Relaxed structures: Ir3In on amorphous Al2O3

The learned potential PET-MAD made the oxide and the electrode by melting and quenching. DFT then relaxed the atoms toward forces of 0.1 eV/Å.

A periodic stack of oxide and electrode (Al58In18Ir53O87), relaxed in r2SCAN:
216
Lattice="10.5 0 0 0 10.5 0 0 0 27.5195" pbc="T T T"
O 7.535 8.841 0.013
Al 9.884 3.77 0.373
O 1.832 6.264 0.483
O 6.964 6.115 0.604
Al 0.209 6.758 0.68
O 1.163 3.598 1.033
O 4.349 2.18 1.187
O 9.061 2.35 1.208
O 4.082 5.034 1.162
O 6.72 0.635 1.325
O 6.525 3.675 1.321
O 9.8 5.329 1.348
O 2.392 9.979 1.315
Al 4.938 0.385 1.458
Al 9.931 0.786 1.527
Al 7.366 2.192 1.718
Al 7.283 9.424 1.696
Al 2.729 5.9 1.923
O 0.265 8.063 1.915
O 5.492 9.102 1.868
Al 4.871 3.666 2.028
O 0.834 1.451 2.284
O 8.97 9.993 2.259
Al 7.043 6.304 2.363
Al 1.787 8.757 2.437
O 3.041 7.544 2.574
O 7.82 7.876 2.582
Al 2.389 0.754 2.849
Al 1.334 3.243 2.785
Al 4.668 8.104 3.038
O 4.154 0.437 3.103
Al 9.535 5.062 3.105
O 5.53 6.588 3.205
Al 9.438 8.321 3.167
O 2.038 4.969 3.296
O 7.802 4.959 3.29
O 7.165 2.187 3.435
O 2.602 2.372 3.675
O 10.312 3.592 3.721
O 5.223 4.061 3.717
O 9.832 6.58 3.799
O 1.573 9.913 3.776
Al 7.002 3.725 4.401
O 4.403 8.846 4.604
O 9.344 0.697 4.702
Al 4.679 0.081 4.783
Al 7.667 1.19 4.843
Al 5.264 5.638 4.756
O 9.969 8.709 4.858
Al 9.894 2.39 5.008
Al 2.213 5.298 5.141
Al 0.379 10.259 5.182
O 6.295 0.324 5.256
O 3.648 6.298 5.261
Al 2.526 2.248 5.468
O 8.26 2.831 5.481
Al 10.002 7.024 5.498
O 0.873 1.676 5.567
O 6.436 4.702 5.754
O 3.486 0.812 5.92
O 5.952 7.057 5.863
O 2.748 3.869 6.024
O 0.832 5.975 5.989
Al 4.394 7.773 6.016
O 8.687 6.532 6.507
O 1.181 9.77 6.688
Al 7.026 6.018 6.852
O 3.721 8.8 7.218
Al 2.756 10.335 7.342
In 10.322 5.058 8.012
In 3.52 4.044 8.246
In 0.407 8.84 8.51
Ir 8.662 7.125 8.826
In 8.209 0.282 8.952
Ir 5.934 6.452 9.036
Ir 1.734 1.998 9.067
Ir 4.382 8.583 9.169
Ir 7.849 4.58 9.295
Ir 9.777 2.724 9.588
Ir 2.639 10.293 9.865
Ir 4.243 1.946 10.024
Ir 3.458 6.301 9.957
Ir 6.755 8.702 9.98
Ir 1.427 4.271 10.07
Ir 5.454 4.273 10.149
Ir 0.733 6.748 10.137
Ir 7.122 2.314 10.338
Ir 0.18 0.395 10.414
Ir 9.301 8.661 10.807
Ir 5.012 10.218 11.039
Ir 9.649 4.885 11.153
Ir 7.564 6.432 11.167
Ir 1.375 8.718 11.606
Ir 3.293 4.172 11.798
Ir 7.554 10.409 11.78
In 2.206 1.63 12.089
In 9.263 2.071 12.2
In 5.446 2.485 12.438
Ir 5.413 5.532 12.507
Ir 3.153 6.838 12.504
Ir 5.895 8.173 12.548
Ir 7.626 4.106 12.581
Ir 9.779 7.099 12.725
Ir 3.446 9.461 12.903
In 1.033 5.023 13.044
Ir 10.116 10.057 13.006
Ir 5.649 0.161 13.684
Ir 7.49 6.412 13.932
In 7.896 9.172 14.308
Ir 3.408 4.759 14.424
In 1.559 7.955 14.408
Ir 1.789 0.423 14.474
Ir 4.917 6.899 14.647
Ir 7.245 2.013 14.651
Ir 9.816 1.565 14.814
Ir 6.001 4.3 14.891
In 9.028 4.267 14.882
In 3.974 2.057 15.052
Ir 1.404 3.122 15.184
Ir 9.601 7.004 15.381
Ir 4.06 9.411 15.42
Ir 10.315 9.608 15.707
Ir 1.175 5.535 15.895
Ir 6.328 10.42 16.304
Ir 7.306 6.1 16.561
Ir 3.171 7.15 16.666
Ir 5.745 8.026 16.788
Ir 0.958 1.262 16.86
Ir 6.039 2.513 16.911
Ir 8.262 8.533 17.04
Ir 2.164 9.68 17.114
Ir 10.031 3.441 17.171
In 8.693 0.911 17.311
In 4.815 5.039 17.3
Ir 0.527 7.644 17.408
In 4.25 0.738 17.985
In 2.153 3.679 17.958
Ir 9.378 5.716 18.003
In 7.639 3.656 18.727
In 2.577 8.053 19.092
O 2.296 4.262 20.259
Al 9.071 5.414 20.484
O 3.819 8.877 20.574
O 8.072 2.571 20.743
O 7.326 5.3 20.87
O 6.819 10.368 20.88
Al 2.558 5.776 21.091
Al 5.376 9.384 21.109
O 6.426 7.924 21.161
O 10.257 4.068 21.251
O 9.585 8.955 21.255
Al 1.46 3.272 21.42
O 1.807 7.444 21.382
Al 7.898 8.996 21.428
Al 6.013 6.215 21.535
Al 7.035 1.478 21.617
O 0.518 1.703 21.562
O 4.222 5.962 21.617
Al 9.432 2.486 21.931
O 9.739 6.324 21.945
Al 0.133 7.829 22.003
Al 3.141 8.626 22.218
O 5.599 1.977 22.41
O 2.616 2.335 22.628
O 8.477 1.08 22.706
O 1.815 5.087 22.735
O 4.641 9.782 22.684
O 1.915 9.776 22.806
Al 1.459 0.991 22.853
Al 10.438 5.017 22.968
O 7.64 8.97 23.216
Al 4.244 2.512 23.319
O 6.228 6.271 23.382
O 9.973 3.345 23.509
Al 3.323 5.683 23.638
O 3.341 7.526 23.603
O 4.478 4.232 23.747
O 0.263 7.922 23.856
Al 6.635 7.84 24.112
Al 8.348 10.451 24.074
Al 5.157 10.42 24.261
O 7.409 3.643 24.402
Al 6.068 4.777 24.362
Al 1.198 9.324 24.42
O 0.71 0.582 24.452
O 9.775 5.546 24.611
O 6.764 0.487 24.694
O 4.291 1.426 24.791
O 5.306 8.729 24.926
Al 9.221 3.813 25.073
Al 9.483 7.255 25.071
O 9.257 9.391 25.183
Al 7.198 2.082 25.271
O 8.902 1.699 25.392
O 3.194 6.002 25.402
O 7.618 7.227 25.449
Al 3.764 7.774 25.416
O 2.423 9.089 25.768
Al 0.052 1.299 25.98
O 5.739 5.075 26.081
O 0.246 3.181 26.276
O 6.215 2.574 26.591
O 3.456 3.543 26.558
O 1.806 1.286 26.749
Al 4.531 2.045 26.71
O 8.545 4.19 26.754
Al 4.066 5.39 26.829
O 9.99 7.582 26.807
O 4.728 7.258 26.907
Al 9.145 9.187 26.906
Al 6.542 7.407 26.966
Al 1.882 3.03 27.06
Al 2.679 10.294 27.119
O 4.368 0.267 27.201
Al 6.877 4.42 27.28
O 10.058 0.14 27.372

A periodic stack of oxide and electrode (Al58In18Ir53O87), relaxed in r2SCAN:
216
Lattice="10.5 0 0 0 10.5 0 0 0 27.9072" pbc="T T T"
O 6.639 3.369 0.209
O 9.385 4.547 0.34
Al 3.275 5.888 0.252
Al 0.799 0.498 0.406
O 6.66 5.859 0.445
Al 6.251 1.688 0.54
O 3.916 4.141 0.533
O 4.472 1.333 0.584
O 2.189 9.877 0.828
Al 4.011 10.103 0.839
Al 3.265 2.583 0.939
O 1.521 5.965 0.946
Al 7.717 4.57 1.057
Al 1.563 7.908 1.083
Al 6.112 7.494 1.194
O 10.277 8.264 1.25
Al 0.051 5.239 1.52
O 4.449 6.663 1.536
O 5.39 9.371 1.687
O 0.093 1.155 1.86
O 6.617 1.34 2.209
O 9.342 6.197 2.381
O 8.499 9.719 2.484
O 2.747 2.33 2.619
O 0.656 4.062 2.645
O 7.092 7.586 2.636
O 7.777 4.081 2.721
O 2.357 7.822 2.694
Al 8.97 7.978 2.83
Al 6.732 10.093 2.77
Al 0.968 2.358 2.889
Al 3.697 6.58 3.179
Al 9.645 0.387 3.316
Al 7.04 2.649 3.555
O 3.08 4.982 3.696
Al 8.473 5.477 3.822
O 8.314 1.417 3.994
O 5.275 2.932 4.115
Al 1.537 8.386 4.141
O 0.037 9.341 4.132
O 0.34 1.441 4.221
Al 3.458 3.142 4.152
Al 1.222 4.933 4.293
O 6.446 9.503 4.391
O 8.687 7.335 4.519
O 4.654 7.353 4.493
Al 6.566 7.606 4.453
O 6.805 5.758 4.579
O 9.887 4.817 4.696
O 1.337 6.724 4.809
O 1.784 3.34 5.007
O 2.675 9.29 5.124
O 7.493 3.283 5.327
O 3.722 1.734 5.638
Al 8.282 1.655 5.809
Al 0.797 2.038 5.801
Al 5.378 2.428 5.914
Al 3.876 8.18 5.882
Al 6.828 4.766 6.01
Al 10.334 9.715 6.03
O 8.776 10.44 6.123
Al 6.576 9.831 6.23
O 6.553 1.158 6.269
O 6.965 8.002 6.281
Al 3.13 0.178 6.361
O 1.151 0.399 6.439
Al 9.722 4.454 6.423
Al 8.594 7.304 6.364
O 9.763 2.654 6.485
O 4.717 9.604 6.555
Al 1.18 6.803 6.654
O 10.271 8.021 6.658
O 5.449 4.025 6.792
O 8.303 5.52 6.79
O 0.651 5.21 7.003
O 2.799 7.376 7.012
In 2.16 3.018 8.66
In 4.84 5.186 8.748
Ir 2.273 0.363 8.776
Ir 7.22 9.37 8.963
Ir 4.737 10.049 9.069
In 2.815 8.048 9.31
Ir 9.275 0.984 9.632
Ir 2.29 5.41 9.712
In 8.18 3.496 9.759
Ir 8.313 7.331 9.956
Ir 5.498 7.707 10.064
Ir 6.739 1.072 10.174
Ir 0.154 6.822 10.171
Ir 0.59 9.494 10.29
Ir 0.209 4.034 10.638
Ir 5.411 3.142 10.685
Ir 0.973 1.563 10.85
Ir 3.532 0.94 10.851
Ir 6.737 5.437 10.881
Ir 8.619 9.617 11.193
Ir 2.882 3.378 11.436
Ir 4.16 5.648 11.446
Ir 5.389 9.841 11.626
Ir 9.229 2.21 12.081
Ir 1.579 5.711 12.178
Ir 7.061 7.78 12.218
Ir 2.38 9.343 12.243
In 9.03 5.563 12.353
Ir 0.13 8.006 12.517
Ir 6.973 3.409 12.721
Ir 4.413 7.759 12.684
Ir 0.089 0.078 12.778
Ir 7.136 0.778 12.777
Ir 4.808 1.962 13.006
Ir 2.259 1.456 13.245
In 0.559 3.563 13.519
Ir 6.374 5.753 13.647
Ir 8.606 9.297 13.806
In 3.9 4.533 13.948
Ir 2.266 7.373 14.033
Ir 6.062 9.158 14.255
Ir 0.078 5.985 14.561
Ir 9.222 1.498 14.695
In 3.496 9.964 14.677
Ir 8.206 4.105 14.922
Ir 6.58 1.985 14.997
Ir 4.58 7.063 15.214
In 0.331 8.796 15.288
Ir 3.808 2.148 15.401
In 8.218 7.062 15.35
Ir 1.176 1.822 15.535
Ir 7.72 10.31 16.138
Ir 6.266 5.394 16.223
Ir 10.436 4.024 16.369
Ir 2.185 6.759 16.505
Ir 5.274 0.312 16.618
Ir 6.174 8.328 16.836
Ir 10.152 0.243 16.92
In 2.642 4.069 16.93
Ir 8.264 2.373 17.02
Ir 5.534 3.234 17.053
Ir 3.613 8.747 17.188
Ir 2.478 0.563 17.282
Ir 10.307 6.573 17.301
In 8.321 4.923 18.025
In 4.49 6.274 18.054
In 8.583 8.542 18.066
In 1.103 8.811 18.278
In 0.35 2.345 18.393
In 4.412 0.152 19.19
In 6.651 2.071 19.239
O 0.731 2.308 20.521
O 3.915 8.437 20.751
O 6.86 6.734 21.039
O 1.978 4.855 21.272
O 1.006 9.719 21.277
Al 0.212 0.865 21.361
O 6.371 3.291 21.372
Al 5.249 7.549 21.443
Al 6.342 5.015 21.676
O 9.928 7.145 21.701
Al 2.542 8.93 21.666
O 9.264 0.043 21.839
O 4.718 5.756 21.753
Al 0.887 6.114 21.84
Al 1.007 3.329 22.033
Al 8.186 6.898 22.211
Al 9.952 8.97 22.288
Al 3.486 4.567 22.36
O 2.03 7.364 22.433
O 7.07 0.718 22.668
O 2.615 2.973 22.707
O 5.688 8.743 22.706
O 10.42 1.99 22.831
Al 6.135 2.229 22.904
O 0.27 4.819 22.993
O 7.509 5.452 23.05
O 8.348 8.407 23.065
O 2.93 9.873 23.148
Al 8.715 1.346 23.234
O 4.891 3.598 23.472
Al 7.221 9.677 23.577
O 4.782 1.037 23.727
O 7.68 2.8 23.818
Al 4.644 9.66 23.829
O 0.296 9.25 23.854
Al 3.552 2.238 24.014
O 3.278 5.415 23.977
Al 2.643 7.005 24.052
Al 1.657 10.297 24.311
Al 7.594 4.405 24.505
O 8.565 0.227 24.685
Al 0.264 5.173 24.697
O 2.025 1.404 24.843
O 3.75 8.15 24.793
O 1.059 6.756 24.878
O 6.122 9.53 25.002
Al 4.467 4.621 25.079
O 9.105 4.893 25.323
Al 0.281 8.297 25.369
O 3.564 3.155 25.607
O 6.212 4.545 25.632
O 1.674 9.383 25.872
O 0.892 4.058 25.965
Al 1.96 2.645 26.116
Al 8.671 0.782 26.354
O 9.545 7.85 26.403
Al 3.195 8.62 26.392
O 9.394 2.281 26.525
O 4.258 5.676 26.61
Al 9.722 3.895 26.666
Al 6.262 9.58 26.736
O 4.513 9.515 27.118
O 7.021 0.656 27.179
Al 5.597 4.723 27.413
O 9.81 10.342 27.436
O 2.666 7.551 27.606
O 1.841 1.988 27.772
O 7.24 8.514 27.817
Al 9.116 8.691 27.831

A periodic stack of oxide and electrode (Al58In18Ir53O87), relaxed in r2SCAN:
216
Lattice="10.5 0 0 0 10.5 0 0 0 27.9396" pbc="T T T"
O 10.048 7.374 0.141
Al 5.85 8.925 0.093
O 6.654 3.351 0.4
Al 4.992 3.955 0.405
O 7.46 8.284 0.667
Al 5.939 1.524 0.842
O 0.415 1.681 0.762
Al 0.641 3.451 0.993
O 4.448 8.785 1.088
Al 2.603 5.396 1.18
O 0.436 9.559 1.169
Al 7.929 3.384 1.651
O 2.213 3.708 1.843
O 1.251 6.464 1.752
O 7.567 1.64 1.891
O 9.649 3.926 1.891
Al 0.137 7.86 1.869
Al 0.856 0.524 2.095
O 4.753 4.047 2.178
O 4.803 1.421 2.287
Al 7.581 7.782 2.386
O 6.021 6.945 2.501
Al 4.474 7.825 2.508
O 3.454 6.385 2.626
O 9.138 6.979 2.578
Al 3.443 2.727 2.702
O 7.486 4.716 2.724
O 2.409 0.954 2.799
Al 5.801 5.231 2.968
Al 8.196 0.533 3.073
O 9.982 0.509 3.189
O 7.56 9.365 3.242
Al 3.975 0.238 3.341
Al 9.288 5.248 3.288
Al 1.843 6.547 3.496
O 0.979 8.166 3.608
O 4.315 9.026 3.813
O 0.42 5.524 4.08
O 3.078 3.11 4.435
O 8.125 1.188 4.713
O 5.611 5.282 4.671
O 4.431 0.773 4.939
O 7.649 7.205 4.927
Al 9.978 0.654 4.99
O 8.659 4.607 5.037
Al 7.716 8.909 5.045
O 0.091 2.307 5.157
O 2.584 6.158 5.157
Al 0.425 8.7 5.219
O 9.331 9.464 5.359
Al 7.216 5.621 5.467
Al 1.662 3.003 5.587
Al 4.803 9.299 5.625
O 1.052 10.334 5.607
Al 4.261 5.873 5.749
Al 4.166 2.365 5.776
Al 0.927 5.843 5.796
O 6.534 9.924 5.912
Al 9.505 3.414 6.065
Al 7.12 1.232 6.196
O 4.973 7.485 6.157
O 0.438 7.402 6.387
O 5.825 2.418 6.483
O 0.649 4.255 6.484
O 2.601 1.949 6.635
O 4.138 4.309 6.631
O 3.507 9.646 6.751
Al 2.147 0.249 6.959
O 8.518 2.218 6.975
O 6.746 5.247 7.089
Al 5.625 3.94 7.587
In 6.182 7.218 8.12
In 0.089 8.214 8.536
Ir 4.281 9.801 8.65
Ir 8.327 1.744 9.059
Ir 1.815 10.263 9.327
Ir 7.836 8.943 9.446
Ir 8.673 6.406 9.564
Ir 6.227 0.617 9.713
Ir 2.735 7.889 9.824
In 2.677 4.17 9.869
Ir 5.424 3.47 9.963
Ir 4.734 6.052 10.036
Ir 3.732 1.38 10.067
Ir 9.837 0.014 10.246
Ir 7.852 4.04 10.189
Ir 0.843 6.275 10.461
Ir 5.34 8.61 10.607
Ir 0.028 3.714 10.664
Ir 1.27 1.661 10.881
Ir 9.47 8.148 11.278
Ir 8.548 1.906 11.585
Ir 6.719 6.378 11.644
Ir 1.335 9.207 11.823
Ir 7.267 10.042 11.872
Ir 5.732 1.735 12.004
Ir 9.175 5.6 11.958
Ir 3.854 10.218 12.117
Ir 4.635 4.593 12.312
In 3.315 7.037 12.291
Ir 3.241 2.444 12.464
Ir 1.787 4.768 12.562
Ir 7.148 3.871 12.732
Ir 9.643 10.245 13.005
Ir 5.558 8.371 13.183
Ir 1.454 0.823 13.424
In 9.992 3.353 13.373
In 0.476 7.198 13.449
Ir 8.136 8.012 13.511
Ir 7.535 1.352 13.949
Ir 6.048 5.913 14.125
Ir 2.651 9.126 14.188
Ir 8.644 5.464 14.497
In 5.175 0.171 14.558
Ir 1.899 3.009 14.682
Ir 3.539 4.952 14.671
Ir 4.157 7.385 15.112
Ir 9.9 1.513 15.254
Ir 0.811 5.259 15.276
In 6.534 3.566 15.423
Ir 0.516 9.677 15.432
Ir 8.431 9.854 15.425
Ir 2.814 0.835 15.742
Ir 9.491 7.53 15.795
Ir 6.675 7.89 15.78
Ir 1.758 7.467 16.023
Ir 9.397 3.816 16.452
Ir 7.603 1.53 16.662
Ir 3.585 3.338 16.695
Ir 5.166 5.571 16.745
In 4.968 1.192 17.426
In 1.16 2.335 17.41
In 7.769 5.904 17.417
Ir 9.798 0.113 17.612
Ir 10.458 5.97 17.624
In 4.557 8.011 17.817
In 2.049 9.69 17.803
In 2.591 5.521 17.875
In 7.194 9.646 17.931
In 5.819 3.834 18.714
In 8.943 2.469 18.769
In 9.915 8.245 18.755
O 3.161 7.612 20.777
O 8.748 2.827 20.902
O 5.063 10.109 20.919
O 1.591 4.947 20.982
Al 7.289 3.695 21.27
Al 1.897 6.586 21.319
O 0.28 7.51 21.388
Al 3.853 9.026 21.52
O 0.718 2.152 21.63
O 5.796 2.56 21.569
O 7.7 5.599 21.598
O 2.281 10.011 21.677
Al 5.95 0.764 21.837
O 9.998 10.386 21.948
Al 9.506 1.677 22.037
O 3.095 2.604 22.048
Al 1.575 3.64 22.043
Al 9.034 6.822 21.951
Al 0.734 9.158 21.994
O 7.68 0.727 22.186
Al 2.045 1.147 22.277
O 8.116 8.22 22.27
Al 4.582 3.416 22.509
O 4.766 5.22 22.526
Al 8.492 9.792 22.758
Al 6.521 5.519 22.957
O 2.253 6.562 23.128
O 7.127 3.865 23.247
O 4.29 8.443 23.215
O 5.189 0.549 23.437
O 9.716 6.27 23.51
Al 4.038 6.646 23.595
O 9.611 2.418 23.726
O 0.691 8.748 23.723
O 1.446 0.861 23.923
O 1.572 3.803 23.863
Al 0.807 7.017 24.023
O 6.032 6.636 24.185
O 4.511 3.199 24.315
O 8.938 10.109 24.447
Al 8.167 3.099 24.5
Al 4.657 9.653 24.609
Al 5.381 1.71 24.756
Al 0.793 2.332 24.783
Al 0.238 10.189 24.794
Al 3.007 4.021 24.968
O 7.122 1.748 25.235
O 3.615 5.724 25.198
Al 9.239 5.939 25.217
O 6.438 9.376 25.229
O 8.633 4.392 25.545
Al 6.626 7.629 25.471
O 0.43 6.366 25.64
O 4.295 0.683 25.664
O 3.654 8.583 25.721
Al 7.769 0.083 25.754
O 0.028 1.227 25.949
O 8.293 7.31 25.948
O 2.304 2.752 25.983
O 0.722 9.288 26.263
Al 3.933 6.778 26.668
Al 3.253 1.49 26.834
Al 2.368 9.049 26.844
O 5.604 7.438 26.9
O 8.868 10.054 27.092
Al 0.256 0.221 27.44
Al 0.821 6.424 27.366
O 2.37 7.32 27.42
Al 8.779 8.318 27.409
O 2.314 0.193 27.515
O 6.201 0.125 27.758
O 4.413 2.389 27.816
O 1.158 4.771 27.834
O 4.004 5.348 27.901

A periodic stack of oxide and electrode (Al58In18Ir53O87), relaxed in r2SCAN:
216
Lattice="10.5 0 0 0 10.5 0 0 0 28.6062" pbc="T T T"
Al 3.513 1.595 0.243
Al 9.018 5.575 0.389
O 5.464 7.877 0.416
O 4.816 0.284 0.475
O 7.118 1.95 0.461
O 4.445 3.108 0.462
Al 1.845 5.729 0.561
Al 4.208 9.137 0.644
Al 6.561 0.318 0.761
O 8.417 3.937 0.767
Al 9.512 9.876 0.764
O 9.674 1.125 1.033
O 0.161 5.323 0.951
O 7.999 6.773 0.959
Al 6.174 3.468 1.061
O 0.914 9.749 1.092
O 1.974 7.372 1.206
Al 1.037 0.992 1.496
Al 6.444 6.848 1.616
Al 8.64 2.43 1.695
O 5.589 5.204 1.744
O 2.74 1.598 2.03
O 2.312 4.82 2.1
O 3.637 9.264 2.312
O 9.061 9.274 2.326
O 6.39 10.166 2.451
O 10.259 2.934 2.601
Al 0.537 4.548 2.569
Al 4.014 5.103 2.647
O 7.118 2.702 2.775
Al 2.581 7.911 2.784
O 3.892 6.774 3.219
O 6.638 7.662 3.214
O 0.626 0.463 3.313
Al 4.826 10.062 3.416
Al 3.364 2.357 3.496
Al 7.648 9.274 3.456
Al 10.407 9.345 3.492
O 4.726 1.265 3.89
O 4.272 3.87 3.862
Al 0.358 2.022 4.036
O 10.411 5.242 3.986
O 1.282 8.255 3.966
Al 6.441 1.886 4.22
O 1.863 2.922 4.324
Al 5.237 7.353 4.305
O 9.042 8.911 4.613
O 7.396 0.418 4.707
O 4.824 8.957 4.733
O 5.568 5.89 5.211
O 9.789 1.783 5.312
O 2.226 6.028 5.543
Al 1.978 4.309 5.581
Al 9.8 5.233 5.613
O 6.243 2.91 5.654
Al 4.965 4.193 5.709
Al 1.276 7.46 5.66
Al 8.598 0.686 6.007
O 10.112 6.925 6.097
O 8.195 4.805 6.185
Al 8.943 8.256 6.252
O 3.406 3.658 6.401
O 0.394 4.014 6.356
Al 6.873 5.977 6.455
O 7.409 7.582 6.612
O 9.413 9.85 6.934
O 1.449 8.603 7.013
O 1.089 1.218 7.101
Al 10.25 2.467 7.104
O 8.407 2.007 7.205
Al 7.288 3.409 7.198
O 5.928 4.724 7.338
Al 0.627 10.091 7.748
In 2.62 2.623 8.125
In 4.865 8.552 8.598
In 1.9 7.104 8.81
In 4.645 0.774 9.411
Ir 0.269 3.105 9.591
Ir 8.464 4.09 9.641
In 5.377 4.873 9.599
Ir 6.537 2.47 9.881
Ir 2.541 4.561 10.091
Ir 0.06 5.626 10.11
In 9.484 8.105 10.055
Ir 2.61 9.53 10.132
Ir 0.23 0.115 10.183
Ir 2.341 1.768 10.57
Ir 4.003 6.982 10.561
Ir 8.98 1.978 10.994
Ir 8.048 5.936 11.232
Ir 8.306 10.104 11.388
Ir 1.694 7.573 11.621
In 6.119 8.467 11.58
Ir 4.395 3.162 11.676
Ir 6.203 0.982 12.055
Ir 0.932 3.915 12.11
Ir 7.021 3.539 12.202
In 3.661 0.265 12.38
Ir 5.624 5.755 12.398
Ir 0.08 9.355 12.499
Ir 0.734 1.403 12.646
Ir 3.036 5.359 12.566
Ir 10.213 6.173 12.682
Ir 8.399 8.015 13.082
Ir 3.803 7.859 13.189
Ir 9.256 3.022 13.355
Ir 7.884 5.391 13.793
Ir 2.64 2.954 13.892
In 8.002 0.588 14.065
Ir 1.333 7.649 14.175
Ir 1.881 10.162 14.225
In 5.42 2.95 14.254
Ir 5.391 10.15 14.398
Ir 1.143 5.007 14.54
In 6.227 7.548 14.627
Ir 9.921 9.316 15.028
In 3.667 5.696 15.252
Ir 9.642 6.672 15.259
In 0.25 1.632 15.437
Ir 9.34 4.081 15.639
Ir 3.503 1.172 15.652
Ir 3.544 8.557 15.738
Ir 6.157 1.426 16.347
Ir 7.133 5.315 16.255
Ir 2.342 3.42 16.502
Ir 1.426 9.618 16.685
Ir 8.256 10.153 16.732
Ir 5.197 3.905 16.814
Ir 5.822 9.377 16.913
Ir 7.666 7.681 17.034
Ir 0.822 5.675 17.053
Ir 5.157 6.846 17.137
Ir 7.882 3.026 17.401
Ir 10.169 8.012 17.498
Ir 1.62 1.31 17.935
Ir 0.036 3.326 17.889
Ir 2.3 7.512 17.885
Ir 3.604 9.898 18.033
Ir 9.525 1.025 18.233
In 4.247 1.996 18.418
In 8.877 5.557 18.381
In 3.387 5.178 18.503
In 6.818 0.468 19.045
In 0.863 9.566 19.449
O 8.935 5.852 20.541
Al 9.799 4.54 21.376
O 0.308 8.475 21.374
O 3.432 4.014 21.455
Al 9.694 7.135 21.466
O 0.229 3.044 21.575
O 8.834 0.634 21.853
Al 2.061 2.984 21.993
O 2.257 1.272 22.124
O 0.311 5.802 22.134
O 6.121 5.811 22.191
O 8.41 3.755 22.314
Al 9.377 2.149 22.404
Al 4.512 4.967 22.434
O 8.305 8.006 22.384
Al 1.053 8.714 22.934
Al 8.702 9.755 22.86
O 2.711 9.233 22.986
Al 7.092 4.595 23.133
O 3.493 6.335 23.072
Al 6.852 7.194 23.101
Al 1.749 5.744 23.304
Al 3.102 0.544 23.415
O 1.808 3.975 23.492
O 5.574 3.799 23.606
Al 3.796 8.028 23.848
O 5.612 8.25 23.757
O 10.284 9.636 23.752
O 1.141 7.283 23.998
O 7.529 10.168 24.121
O 9.377 2.089 24.199
O 3.446 2.119 24.283
O 7.585 5.953 24.26
O 4.205 10.245 24.577
Al 5.919 9.896 24.83
Al 5.035 2.601 24.908
Al 2.547 3.596 25.099
O 10.033 5.102 25.215
Al 8.122 1.177 25.282
O 6.321 1.449 25.286
Al 10.02 3.307 25.405
O 2.204 5.443 25.394
Al 10.344 9.439 25.5
Al 0.675 6.5 25.619
O 3.304 8.001 25.554
O 9.769 7.685 25.699
Al 8.545 6.283 25.79
O 1.153 2.721 25.907
O 4.14 3.652 26.054
O 1.335 10.189 26.061
O 8.944 10.295 26.186
Al 3.593 9.704 26.343
O 8.656 2.654 26.416
O 5.455 9.259 26.497
Al 3.094 6.503 26.604
O 7.461 7.554 26.65
Al 1.721 1.262 26.809
O 4.867 6.233 26.82
O 3.455 0.954 26.974
Al 5.797 7.648 27.215
Al 8.448 8.897 27.241
O 8.682 5.263 27.276
O 1.388 7 27.258
Al 7.917 3.636 27.647
Al 4.585 4.437 27.603
O 6.299 4.153 27.89
O 3.033 5.236 28.025
O 3.025 8.974 27.974
O 10.002 8.701 28.074
O 1.646 1.651 28.511
Al 1.31 8.469 28.459
O 7.771 9.796 28.602
